Relaxed structures from a DFT study of interstitial H in amorphous In-Ga-Zn oxide (In:Ga:Zn = 3:1:1)

They can include metastable forms and reference structures, such as a clean host or a free molecule. Learned potentials proposed many of the starting structures, and made any amorphous part.

A periodic cell (Ga14HIn42O98Zn14, charge -1), relaxed in HSE06:
169
Lattice="13.0672 0 0 0 13.0672 0 0 0 13.0672" pbc="T T T"
O 4.339 11.242 0.048
O 3.627 2.699 0.051
O 3.582 5.468 0.137
Ga 5.328 2.035 0.151
O 6.72 3.228 0.252
Ga 0.046 8.682 0.264
O 0.204 10.455 0.434
O 6.561 9.359 0.506
Ga 12.439 3.795 0.71
O 11.507 2.167 0.767
O 1.059 3.062 0.901
O 6.624 6.467 0.963
In 2.486 7.161 1.058
O 9.097 1.15 1.175
In 7.997 8.056 1.311
In 4.621 9.58 1.272
O 9.168 4.163 1.399
Zn 4.266 12.511 1.449
O 2.462 0.203 1.469
O 5.57 0.854 1.536
In 2.822 4.016 1.527
In 9.786 11.101 1.528
In 7.198 4.66 1.637
In 0.351 12.221 1.685
O 0.485 7.896 1.848
O 11.249 12.465 1.979
Ga 10.72 1.173 2.135
O 11.832 4.869 2.074
In 7.441 0.629 2.219
O 9.595 9.185 2.236
O 2.014 5.685 2.449
O 3.144 8.593 2.527
O 7.973 11.671 2.459
Ga 10.052 5.149 2.741
O 8.709 6.604 2.815
O 4.986 11.071 2.79
O 3.583 2.914 3.092
In 0.076 6.197 3.136
O 6.822 8.67 3.112
Zn 1.118 9.255 3.107
Ga 6.756 10.481 3.183
O 0.401 0.714 3.261
O 0.822 11.058 3.327
In 2.449 1.205 3.35
O 6.506 4.671 3.521
O 10.891 1.842 3.813
O 11.156 6.507 3.979
In 9.79 8.116 4.041
O 7.664 1.389 4.07
In 6.856 6.737 4.209
O 9.516 4.355 4.359
O 0.94 7.761 4.449
In 12.832 2.398 4.468
O 0.159 4.51 4.558
In 3.065 7.85 4.624
O 3.63 0.199 4.691
Zn 0.291 12.25 4.707
Zn 4.345 3.15 4.797
O 4.877 6.961 4.816
In 7.619 3.5 4.886
In 4.367 11.384 4.902
O 6.538 11.065 4.962
O 11.193 9.282 5.051
Zn 7.35 12.906 5.164
O 1.634 2.015 5.265
O 3.209 9.766 5.363
In 11.158 5.01 5.533
O 8.168 7.922 5.534
O 11.77 12.772 5.685
In 10.222 1.276 5.807
O 5.87 2.723 5.842
Zn 12.654 8.167 5.89
O 9.155 12.54 5.852
O 6.891 5.45 6.029
In 10.581 10.982 5.993
O 3.419 4.236 6.094
In 1.418 5.062 6.149
O 11.586 2.994 6.176
Zn 7.227 9.552 6.243
O 2.639 6.766 6.548
O 1.138 12.072 6.51
In 2.504 0.665 6.616
O 8.472 2.432 6.581
In 4.758 5.904 6.601
O 12.625 6.216 6.599
O 6.724 0.042 7.038
O 3.74 11.937 7.025
O 8.825 10.264 7.165
In 2.323 10.405 7.151
Ga 6.639 1.881 7.252
O 9.948 5.358 7.285
O 0.707 9.103 7.295
In 8.04 6.409 7.393
O 5.917 10.055 7.569
Zn 8.435 12.159 7.684
In 12.503 12.732 7.79
O 3.66 1.81 7.935
Zn 9.531 3.501 7.885
O 11.359 11.025 7.906
Zn 5.439 11.903 7.902
O 10.897 1.17 8.027
Zn 12.296 2.619 7.966
Ga 3.348 3.639 8.012
O 1.551 4.163 8.036
O 11.089 8.297 8.014
O 0.734 1.335 8.143
O 5.589 7.288 8.119
Zn 1.767 7.524 8.117
O 4.694 4.826 8.386
In 11.621 6.291 8.462
Ga 9.527 9.164 8.462
Ga 5.014 8.945 8.669
O 3.123 8.951 8.664
O 8.457 7.746 8.863
In 12.518 9.592 8.879
O 6.319 2.112 9.047
O 7.325 5.343 9.24
O 12.009 4.135 9.271
O 0.331 7.138 9.404
O 0.469 11.866 9.515
O 8.63 12.715 9.453
Ga 5.564 6.036 9.569
O 5.171 12.535 9.69
Zn 1.3 0.55 9.834
Zn 9.924 1.178 9.767
In 7.905 3.355 9.834
In 4.34 1.57 9.942
In 0.939 3.687 9.99
O 9.612 9.925 10.124
O 3.164 3.358 10.158
O 10.698 6.251 10.363
O 5.072 9.615 10.455
O 3.906 6.559 10.563
In 6.957 0.147 10.662
In 8.51 6.539 10.69
Ga 10.805 4.377 10.88
O 6.503 7.293 10.937
O 12.39 9.56 10.895
O 10.815 12.846 10.942
O 2.826 0.367 11.009
In 3.06 8.49 11.002
Ga 9.439 11.592 10.974
O 0.572 1.966 11.1
O 2.335 10.394 11.111
In 4.005 11.592 11.146
O 8.12 1.764 11.236
O 10.589 2.543 11.223
O 5.411 4.707 11.342
Ga 3.354 4.854 11.345
O 1.518 5.108 11.315
In 12.999 6.502 11.396
O 8.916 4.557 11.45
In 6.934 9.419 11.545
In 0.459 11.193 11.521
O 7.608 11.404 11.512
O 5.395 1.081 11.691
In 10.527 8.948 11.768
H 5.933 4.107 11.912
In 11.89 1.139 12.02
O 12.087 4.697 12.205
O 8.681 8.068 12.236
O 1.412 7.792 12.332
In 5.313 6.61 12.508
O 10.071 10.776 12.634
O 11.755 7.631 12.735
In 1.977 1.423 12.761
In 8.978 2.793 12.832
O 0.363 12.982 12.756
O 3.994 8.173 12.94

A periodic cell (Ga14In42O98Zn14), relaxed in r2SCAN:
168
Lattice="13.0672 0 0 0 13.0672 0 0 0 13.0672" pbc="T T T"
O 3.656 2.713 0.029
O 4.349 11.264 0.025
Ga 5.377 2.102 0.141
O 3.667 5.452 0.146
O 6.898 3.116 0.314
Ga 0.037 8.689 0.335
O 6.616 9.443 0.532
O 0.2 10.464 0.454
O 11.514 2.192 0.705
Ga 12.475 3.809 0.717
O 1.081 3.046 0.928
O 6.666 6.481 0.939
O 9.135 1.079 1.114
In 2.546 7.169 1.069
In 8.026 8.078 1.297
In 4.647 9.59 1.263
O 9.253 4.16 1.403
Zn 4.298 12.531 1.433
O 2.479 0.191 1.462
O 5.601 0.876 1.515
In 2.857 4.027 1.529
In 9.764 11.127 1.48
In 7.274 4.676 1.608
In 0.379 12.216 1.688
O 0.501 7.92 1.91
Ga 10.772 1.153 2.046
O 11.273 12.446 1.991
O 11.872 4.868 2.09
In 7.478 0.705 2.239
O 9.611 9.211 2.232
O 2.051 5.7 2.472
O 3.163 8.618 2.531
O 7.991 11.727 2.494
Ga 10.085 5.158 2.76
O 8.72 6.602 2.803
O 4.995 11.106 2.773
O 3.61 2.906 3.094
In 0.092 6.211 3.149
O 6.834 8.695 3.114
O 0.379 0.727 3.242
Zn 1.084 9.278 3.178
Ga 6.769 10.511 3.168
In 2.442 1.211 3.336
O 0.815 11.083 3.375
O 6.505 4.69 3.479
O 10.901 1.971 3.657
O 11.146 6.52 3.979
In 9.783 8.143 4.04
O 7.896 1.398 4.146
In 6.85 6.754 4.176
O 9.508 4.363 4.396
In 12.823 2.416 4.451
O 0.921 7.764 4.504
O 0.13 4.536 4.584
In 3.058 7.856 4.609
O 3.643 0.222 4.691
Zn 0.232 12.302 4.714
Zn 4.288 3.119 4.834
O 4.878 6.978 4.82
In 7.574 3.594 4.937
In 4.344 11.381 4.875
O 11.21 9.325 5.048
O 6.524 11.071 4.964
Zn 7.277 12.898 5.174
O 1.621 2.024 5.257
O 3.161 9.78 5.344
In 9.987 1.348 5.436
O 8.173 7.892 5.537
In 11.152 5.053 5.555
O 11.693 12.967 5.657
O 5.862 2.672 5.802
O 9.104 12.563 5.84
Zn 12.631 8.212 5.944
In 10.553 11.046 5.928
O 6.865 5.422 6.012
O 3.357 4.241 6.093
O 11.53 2.982 6.157
In 1.391 5.142 6.151
Zn 7.212 9.511 6.224
O 1.045 12.074 6.507
In 2.476 0.639 6.595
In 4.723 5.913 6.598
O 12.582 6.264 6.622
O 2.629 6.805 6.59
O 8.454 2.491 6.689
O 3.711 11.94 7.033
O 6.702 0.072 7.052
O 8.81 10.26 7.115
In 2.289 10.412 7.146
Ga 6.636 1.923 7.278
O 9.958 5.224 7.405
In 8.04 6.293 7.41
O 0.669 9.123 7.357
O 5.918 10.051 7.551
Zn 9.95 3.272 7.699
Zn 8.418 12.143 7.671
In 12.385 12.906 7.755
O 3.649 1.812 7.881
Zn 12.56 2.796 7.873
O 11.239 11.215 7.876
Zn 5.428 11.895 7.883
Ga 3.259 3.628 8.002
O 1.387 4.055 7.989
O 11.123 8.375 8.02
O 0.753 1.313 8.115
O 5.595 7.265 8.117
Zn 1.762 7.556 8.183
O 10.844 1.587 8.277
O 4.635 4.803 8.354
Ga 9.495 9.152 8.419
In 11.625 6.348 8.52
O 3.13 8.969 8.647
Ga 5.018 8.933 8.657
O 8.47 7.703 8.811
In 12.459 9.834 8.853
O 6.296 2.153 9.057
O 7.326 5.252 9.217
O 11.961 4.214 9.297
O 0.408 6.965 9.444
O 8.637 12.698 9.428
O 0.345 11.9 9.517
Ga 5.502 6.006 9.564
O 5.161 12.556 9.672
Zn 1.291 0.535 9.826
Zn 9.82 1.233 9.893
In 4.28 1.549 9.889
O 3.1 3.36 10.09
In 0.887 3.782 10.074
O 9.592 9.916 10.088
O 10.66 6.333 10.418
O 5.075 9.638 10.44
In 7.093 3.539 10.481
O 3.837 6.578 10.53
In 6.963 0.166 10.61
In 8.48 6.555 10.66
Ga 10.781 4.454 10.915
O 6.49 7.318 10.887
O 12.402 9.521 10.862
O 2.827 0.349 10.998
In 3.057 8.486 11.01
Ga 9.429 11.574 10.972
O 10.76 12.874 10.976
O 8.187 1.832 11.088
O 0.599 1.974 11.072
O 2.301 10.391 11.063
In 4.001 11.551 11.109
O 10.618 2.616 11.244
O 5.435 4.704 11.163
Ga 3.422 4.818 11.327
O 8.86 4.568 11.434
O 1.577 5.071 11.479
In 0.001 6.521 11.464
In 0.435 11.181 11.539
O 7.603 11.449 11.532
O 5.496 1.309 11.585
In 6.932 9.441 11.55
In 10.542 8.889 11.716
In 11.926 1.155 11.967
O 12.11 4.722 12.211
O 8.668 8.079 12.22
O 1.432 7.833 12.393
In 5.359 6.543 12.467
O 10.095 10.737 12.597
O 0.376 12.989 12.747
In 1.998 1.424 12.762
In 9.085 2.771 12.833
O 11.768 7.625 12.783
O 4.062 8.163 12.923
